Relaxed structures: amorphous Mo59Ta41

A learned potential made each cell by melting and quenching, and DFT then relaxed it at 0 K.

A cell of the glass, with its volume free (Mo58Ta40), relaxed in r2SCAN:
98
Lattice="11.8829 0 0 0 11.8829 0 0 0 11.8829" pbc="T T T"
Ta 5.108 8.208 0.015
Mo 3.153 4.913 0.356
Mo 0.044 1.418 0.537
Ta 5.302 11.28 0.522
Mo 2.267 7.389 0.758
Ta 2.556 0.495 0.889
Ta 0.5 4.487 0.946
Ta 8.23 11.46 0.949
Ta 9.789 8.757 1.071
Mo 7.032 1.905 1.238
Ta 0.854 9.837 1.32
Mo 9.883 5.722 1.354
Ta 9.983 2.693 1.608
Ta 5.785 4.185 1.616
Mo 6.809 9.2 1.871
Ta 7.28 6.672 2.044
Mo 0.013 7.16 2.18
Ta 3.776 9.876 2.192
Ta 10.753 11.603 2.181
Ta 4.358 6.677 2.322
Mo 4.455 1.017 2.594
Mo 1.422 2.464 2.822
Mo 1.794 5.558 2.979
Ta 8.383 4.184 3.182
Mo 3.749 3.927 3.281
Mo 8.927 9.958 3.526
Mo 6.301 11.207 3.548
Ta 1.494 11.557 3.531
Ta 8.534 0.888 3.614
Mo 11.469 9.241 3.716
Mo 6.191 2.572 3.807
Mo 11.067 4.729 3.758
Mo 9.634 7.103 3.776
Ta 2.185 8.406 3.812
Mo 11.142 2.076 4.025
Mo 6.261 5.42 4.237
Mo 5.124 8.306 4.184
Mo 3.727 10.744 4.802
Mo 7.66 8.229 4.873
Ta 3.564 1.614 5.007
Mo 10.781 11.395 5.046
Ta 3.498 6.159 5.117
Mo 1.71 3.899 5.202
Ta 0.42 6.828 5.47
Ta 8.828 2.804 5.585
Ta 6.202 0.903 5.825
Mo 4.704 3.921 5.903
Ta 1.049 1.229 5.964
Ta 9.024 5.784 6.035
Mo 10.249 8.706 6.141
Ta 1.173 9.982 6.132
Mo 8.409 11.078 6.115
Mo 11.297 4.026 6.242
Ta 5.84 9.733 6.257
Mo 6.241 6.771 6.475
Mo 7.022 3.999 7.029
Ta 3.374 8.176 6.979
Mo 10.488 1.309 7.095
Ta 3.681 11.593 7.286
Mo 2.839 2.656 7.648
Ta 1.998 5.461 7.567
Mo 8.144 8.669 7.66
Mo 11.153 10.562 7.837
Ta 8.014 1.632 8.166
Ta 4.88 5.416 8.191
Mo 10.83 5.924 8.175
Mo 6.402 11.218 8.213
Ta 5.224 2.15 8.329
Ta 0.528 7.911 8.29
Mo 1.204 0.457 8.417
Mo 0.49 3.285 8.441
Mo 9.435 3.814 8.549
Mo 2.198 9.82 8.801
Ta 7.839 5.991 8.989
Mo 5.975 7.885 9.027
Ta 8.966 11.174 9.151
Mo 4.753 10.008 9.646
Mo 10.979 1.272 9.674
Ta 9.82 8.574 9.684
Mo 3.333 4.031 9.754
Ta 3.211 7.199 9.846
Mo 3.612 0.451 9.98
Mo 6.631 3.517 10.04
Mo 1.091 5.544 10.263
Ta 6.606 0.647 10.471
Mo 0.977 11.319 10.69
Mo 1.623 2.483 10.758
Mo 10.838 3.877 10.808
Mo 7.348 9.707 10.831
Mo 10.448 6.394 10.875
Mo 0.46 8.51 10.889
Mo 8.965 1.88 11.003
Mo 5.529 5.663 11.139
Mo 7.87 7.299 11.391
Mo 2.971 9.832 11.405
Mo 10.384 10.944 11.413
Ta 4.541 2.384 11.691
Ta 8.164 4.549 11.792

A cell of the glass, with its volume free (Mo60Ta42), relaxed in r2SCAN:
102
Lattice="12.0394 0 0 0 12.0394 0 0 0 12.0394" pbc="T T T"
Mo 7.837 0.938 0.138
Ta 3.231 11.144 0.074
Mo 9.153 3.384 0.173
Mo 2.122 8.577 0.2
Mo 9.848 9.159 0.254
Mo 1.046 5.85 0.4
Mo 6.892 7.824 0.663
Mo 3.872 6.827 0.799
Ta 3.634 2.069 0.936
Mo 10.106 0.466 1.071
Mo 7.734 5.334 1.205
Ta 7.89 10.381 1.271
Mo 0.808 0.577 1.387
Ta 5.104 4.677 1.372
Ta 11.573 3.399 1.513
Mo 4.59 9.425 1.636
Mo 6.622 2.502 1.828
Ta 11.698 7.877 1.774
Mo 2.481 4.402 1.887
Ta 5.689 11.944 1.973
Mo 1.559 9.952 2.205
Mo 10.204 5.403 2.61
Mo 9.052 2.887 2.794
Ta 8.904 7.7 2.821
Mo 5.727 7.353 2.858
Mo 2.514 7.642 2.936
Ta 10.419 10.382 2.89
Mo 3.216 12.016 2.852
Ta 1.509 2.279 3.343
Mo 8.415 0.141 3.519
Mo 11.033 1.21 3.49
Mo 6.711 4.873 3.554
Ta 0.736 5.655 3.636
Ta 4.451 2.626 3.704
Ta 6.936 9.712 3.742
Ta 3.834 5.537 3.836
Ta 0.934 11.562 4.245
Ta 0.087 8.814 4.459
Mo 6.866 2.167 4.594
Mo 11.29 3.763 4.639
Mo 5.382 11.828 4.628
Ta 3.453 9.7 4.667
Mo 8.617 4.51 5.167
Ta 7.54 6.988 5.303
Mo 9.151 9.286 5.303
Ta 2.448 3.764 5.402
Mo 4.793 7.358 5.368
Mo 2.911 0.761 5.456
Ta 9.44 1.938 5.474
Ta 10.633 6.478 5.712
Ta 1.941 7.225 5.754
Ta 10.618 11.385 5.801
Ta 5.541 4.582 6.022
Ta 0.268 1.72 6.286
Mo 6.279 9.268 6.279
Mo 7.539 11.925 6.293
Mo 1.486 10.35 6.665
Ta 4.938 1.817 6.802
Mo 0.601 4.969 6.841
Mo 4.635 11.226 7.042
Ta 11.195 8.917 7.127
Mo 7.603 2.712 7.208
Mo 8.077 5.315 7.549
Ta 10.399 3.877 7.636
Mo 8.573 7.867 7.719
Ta 3.655 8.746 7.682
Mo 3.627 5.913 7.873
Mo 8.853 10.434 7.946
Ta 2.216 0.535 8.031
Ta 2.796 3.38 8.055
Mo 6.033 7.004 8.086
Ta 9.756 0.998 8.158
Mo 0.952 7.457 8.2
Mo 6.403 9.908 8.731
Mo 11.688 11.415 8.749
Ta 5.701 3.944 8.76
Mo 10.513 6.369 8.87
Ta 6.741 0.707 9.081
Mo 0.236 2.399 9.051
Mo 4.054 11.293 9.485
Mo 8.55 2.857 9.645
Mo 1.251 5.157 9.585
Ta 1.626 9.823 9.589
Mo 10.575 9.094 9.686
Mo 3.882 2.043 9.913
Mo 8.248 5.532 10.097
Mo 2.836 7.098 10.125
Ta 7.84 8.281 10.328
Ta 9.057 11.316 10.548
Mo 4.613 8.762 10.63
Mo 1.556 0.597 10.669
Ta 11.1 4.345 10.682
Ta 5.6 6.138 10.742
Mo 0.055 7.517 10.885
Mo 3.508 4.47 11.017
Mo 11.022 1.438 11.054
Ta 6.424 3.397 11.294
Mo 6.183 10.571 11.301
Mo 5.405 0.922 11.455
Mo 1.438 3.087 11.641
Ta 12.013 10.636 11.806
Ta 9.828 6.461 12.028

A cell of the glass, with its volume free (Mo58Ta40), relaxed in r2SCAN:
98
Lattice="11.8771 0 0 0 11.8771 0 0 0 11.8771" pbc="T T T"
Ta 8.363 11.327 0.038
Mo 0.295 9.576 0.149
Ta 11.085 3.939 0.187
Mo 11.113 6.918 0.248
Mo 6.564 7.186 0.293
Ta 4.094 5.96 0.418
Mo 8.01 2.268 0.75
Mo 8.738 4.911 0.693
Mo 1.443 5.568 0.653
Mo 5.844 0.101 0.835
Ta 2.216 8.198 1.017
Ta 2.718 10.991 1.193
Mo 4.64 9.024 1.296
Mo 0.707 1.126 1.55
Ta 6.33 4.672 1.591
Mo 3.416 1.566 1.663
Ta 7.116 9.352 1.859
Ta 10.201 0.109 2.093
Ta 9.968 9.277 2.159
Mo 3.708 3.983 2.259
Mo 10.051 2.66 2.38
Ta 8.598 6.806 2.548
Mo 0.922 3.576 2.641
Mo 10.851 5.336 2.721
Mo 0.294 7.607 2.69
Ta 6.172 2.135 2.816
Ta 5.482 7.014 2.996
Ta 0.566 10.255 3.142
Mo 4.796 11.373 3.101
Mo 7.761 11.529 3.147
Mo 2.584 6.155 3.189
Mo 3.128 9.088 3.542
Ta 8.042 4.149 3.689
Mo 2.355 0.184 3.809
Ta 11.876 1.269 4.318
Mo 5.076 4.455 4.536
Mo 5.72 9.376 4.507
Mo 8.834 1.544 4.613
Mo 4.161 1.891 4.631
Ta 8.182 8.644 4.575
Mo 10.12 10.903 4.698
Mo 2.18 3.679 4.844
Mo 10.654 3.564 4.974
Ta 10.812 8.219 4.965
Ta 0.504 5.715 5.13
Mo 6.192 0.362 5.242
Mo 9.361 5.828 5.204
Mo 6.777 6.338 5.237
Mo 1.627 8.175 5.272
Ta 3.874 6.827 5.441
Mo 3.846 10.765 5.867
Mo 6.601 3.153 6.015
Ta 0.9 10.553 6.182
Mo 7.926 10.616 6.218
Ta 2.099 1.272 6.394
Mo 10.52 1.052 6.638
Mo 3.717 3.642 6.942
Ta 6.16 8.405 7.01
Ta 0.496 3.349 7.129
Mo 9.04 7.797 7.326
Mo 9.176 3.242 7.374
Mo 7.611 0.938 7.453
Ta 4.805 1.082 7.488
Mo 10.777 5.5 7.489
Ta 2.119 5.742 7.477
Ta 10.3 10.171 7.539
Ta 0.309 7.825 7.57
Ta 7.771 5.38 7.71
Ta 5.103 5.859 7.745
Ta 3.232 8.592 7.789
Ta 2.789 11.384 8.401
Mo 0.182 0.571 8.515
Mo 5.543 10.537 8.647
Ta 5.844 3.182 8.764
Mo 2.487 2.441 9.029
Mo 0.76 9.913 9.208
Mo 8.166 10.179 9.166
Mo 9.342 0.748 9.25
Mo 11.24 2.946 9.47
Ta 7.314 7.696 9.475
Mo 10.532 8.053 9.712
Ta 3.413 4.894 9.849
Mo 0.513 5.168 9.794
Ta 9.49 5.555 9.96
Mo 6.671 0.782 10.131
Mo 8.29 3.072 10.108
Mo 4.574 7.605 10.064
Ta 1.706 7.438 10.198
Ta 6.38 5.21 10.435
Mo 4.115 0.637 10.628
Mo 3.188 9.843 10.572
Mo 10.552 10.742 10.569
Ta 1.384 0.338 10.862
Mo 6.14 9.854 11.031
Mo 10.709 1.342 11.476
Ta 5.096 2.91 11.664
Ta 1.969 3.115 11.674
Mo 8.854 8.426 11.658

A cell of the glass, with its volume free (Mo60Ta42), relaxed in r2SCAN:
102
Lattice="12.044 0 0 0 12.044 0 0 0 12.044" pbc="T T T"
Mo 3.274 11.421 0.129
Ta 9.728 5.807 0.192
Ta 6.908 7.917 0.178
Ta 11.149 2.7 0.333
Mo 2.475 6.891 0.325
Ta 11.282 9.986 0.436
Mo 9.954 0.428 0.531
Ta 0.91 4.76 0.475
Mo 5.96 10.764 0.498
Ta 2.001 1.948 0.723
Mo 8.509 10.337 0.696
Mo 4.794 1.244 0.828
Mo 4.126 8.738 0.835
Mo 8.551 3.155 0.956
Ta 12.017 7.499 1.338
Mo 6.06 3.326 1.629
Ta 4.695 5.961 1.822
Mo 7.646 0.725 1.927
Mo 9.34 8.224 2.013
Ta 1.835 10.158 1.967
Ta 0.102 0.241 2.159
Ta 10.543 4.643 2.395
Ta 7.694 5.788 2.425
Mo 3.466 3.426 2.578
Mo 6.204 8.392 2.595
Mo 0.69 2.921 2.835
Mo 4.676 10.849 2.755
Mo 10.292 1.582 3.176
Ta 1.299 5.7 3.171
Mo 3.414 8.115 3.222
Mo 7.271 10.583 3.344
Ta 2.812 0.881 3.453
Mo 5.654 1.395 3.542
Mo 9.948 10.383 3.52
Ta 8.244 2.976 3.638
Mo 5.879 4.188 4.027
Ta 10.612 6.875 3.977
Ta 0.712 8.677 3.967
Mo 8.219 7.925 4.479
Mo 3.564 5.387 4.621
Mo 5.801 6.682 4.622
Mo 2.978 10.33 4.72
Mo 0.364 11.202 4.672
Mo 8.253 0.384 4.759
Ta 11.065 4.085 4.954
Mo 1.771 3.506 5.164
Mo 8.34 5.115 5.18
Ta 5.532 9.135 5.28
Mo 0.266 1.544 5.45
Ta 4.204 2.57 5.636
Mo 5.522 11.827 5.574
Mo 0.703 6.184 5.689
Mo 8.173 10.101 5.942
Ta 2.862 7.809 5.972
Mo 10.923 8.822 5.967
Mo 6.882 2.333 6.069
Mo 2.574 0.308 6.301
Ta 9.592 2.054 6.442
Ta 5.871 4.759 6.698
Ta 10.091 6.378 6.747
Ta 10.39 11.403 6.721
Mo 1.189 9.845 6.864
Ta 7.419 7.215 7.031
Ta 2.762 5.225 7.221
Mo 3.924 10.103 7.382
Ta 11.998 3.791 7.594
Mo 8.905 4.256 7.732
Mo 4.864 7.334 7.804
Mo 4.811 1.098 7.907
Mo 2.355 2.446 7.856
Mo 6.362 9.86 7.943
Ta 7.9 0.071 7.952
Ta 0.277 0.662 8.121
Ta 0.173 6.983 8.164
Ta 9.227 9.115 8.252
Mo 7.117 2.551 8.59
Mo 4.306 3.927 8.974
Ta 2.455 8.123 8.977
Mo 6.548 5.162 9.145
Ta 2.509 11.216 9.228
Ta 11.935 9.775 9.286
Ta 10.141 1.816 9.402
Ta 9.234 6.359 9.527
Mo 6.965 7.67 9.667
Ta 1.945 5.276 9.839
Mo 11.174 4.627 9.991
Mo 9.88 11.224 10.118
Mo 5.314 11.981 10.08
Mo 0.918 2.805 10.2
Mo 3.255 1.56 10.342
Ta 4.635 9.284 10.285
Mo 7.411 10.169 10.261
Mo 8.649 3.646 10.543
Mo 5.695 2.771 10.788
Mo 4.447 6.537 10.765
Mo 0.011 7.216 10.784
Ta 0.454 0.143 11.095
Ta 7.712 0.832 11.124
Mo 9.703 8.462 11.068
Mo 1.785 9.368 11.37
Ta 6.726 5.173 11.739
Mo 3.65 4.053 11.859

A cell of the glass, with its volume free (Mo60Ta42), relaxed in r2SCAN:
102
Lattice="12.0355 0 0 0 12.0355 0 0 0 12.0355" pbc="T T T"
Mo 6.78 0.814 0.139
Mo 9.356 1.944 0.276
Ta 6.728 3.532 0.481
Mo 6.591 6.257 0.498
Mo 2.004 6.751 0.738
Ta 4.253 1.878 0.801
Ta 8.455 10.601 0.835
Ta 1.647 0.521 1.013
Mo 11.122 11.825 0.992
Mo 2.081 3.64 1.113
Ta 11.637 4.729 1.186
Mo 0.722 9.357 1.227
Mo 3.401 10.228 1.208
Mo 9.17 6.052 1.642
Mo 4.491 7.304 1.631
Mo 10.135 8.85 1.815
Mo 6.051 11.308 2
Mo 4.649 4.636 2.078
Mo 11.425 2.108 2.167
Mo 8.915 3.367 2.312
Ta 7.196 8.26 2.271
Mo 11.822 6.817 2.678
Ta 8.482 0.684 2.868
Ta 5.977 2.246 2.969
Ta 3.819 0.203 3.051
Mo 2.338 8.083 3.103
Ta 7.123 5.299 3.254
Mo 2.993 2.719 3.425
Ta 2.544 5.462 3.396
Mo 1.733 10.501 3.464
Mo 10.591 10.939 3.478
Mo 1.025 0.796 3.659
Ta 4.785 9.601 3.752
Mo 0.419 3.771 3.88
Ta 9.424 7.414 4.044
Mo 8.03 10.216 3.971
Mo 10.037 4.706 4.303
Mo 4.999 6.962 4.314
Mo 11.865 8.838 4.401
Ta 10.507 1.9 4.669
Mo 7.555 2.648 4.895
Mo 5.069 4.466 4.863
Mo 6.123 11.922 4.897
Ta 0.528 6.269 5.185
Mo 7.262 8.053 5.298
Mo 4.554 1.931 5.433
Mo 8.908 0.108 5.698
Ta 2.505 8.878 5.671
Ta 3.226 11.593 5.752
Mo 1.298 1.828 6.021
Ta 7.86 5.403 5.972
Ta 0.349 11.04 5.988
Ta 2.443 4.041 6.129
Mo 3.178 6.467 6.119
Mo 9.745 9.646 6.426
Ta 5.076 9.192 6.542
Ta 10.191 6.895 6.668
Ta 11.229 4.07 6.756
Mo 8.857 2.83 6.976
Mo 7.253 10.547 7.105
Ta 6.674 1.323 7.329
Mo 0.422 8.443 7.291
Ta 11.254 1.137 7.354
Mo 5.942 3.833 7.416
Mo 5.666 6.428 7.483
Mo 3.668 2.016 7.889
Mo 4.726 11.696 7.936
Ta 1.015 5.957 7.975
Mo 7.763 7.784 8.02
Mo 9.063 0.175 8.256
Mo 1.762 0.292 8.422
Mo 2.564 10.009 8.381
Mo 8.714 5.23 8.536
Ta 3.244 7.483 8.613
Ta 0.986 3.143 8.701
Ta 11.474 10.56 8.706
Ta 3.648 4.586 8.88
Ta 10.451 7.923 9.18
Ta 5.542 9.147 9.246
Ta 10.188 2.736 9.39
Mo 8.526 9.844 9.546
Mo 7.715 2.479 9.787
Mo 6.666 11.727 9.773
Ta 6.513 5.041 9.941
Ta 11.244 5.287 9.872
Ta 5.253 2.249 10.094
Mo 0.893 8.149 10.167
Mo 11.8 0.677 10.327
Mo 4.864 6.893 10.625
Mo 9.214 0.064 10.742
Ta 2.477 2.092 10.676
Mo 1.701 5.191 10.768
Ta 4.114 11.534 10.823
Mo 1.458 10.868 10.924
Mo 3.183 8.746 11.197
Ta 10.853 9.756 11.346
Ta 9.106 4.694 11.388
Ta 8.425 7.854 11.374
Mo 11.967 2.852 11.535
Mo 4.159 4.543 11.578
Ta 5.955 9.429 11.943
Mo 11.215 7.07 11.984
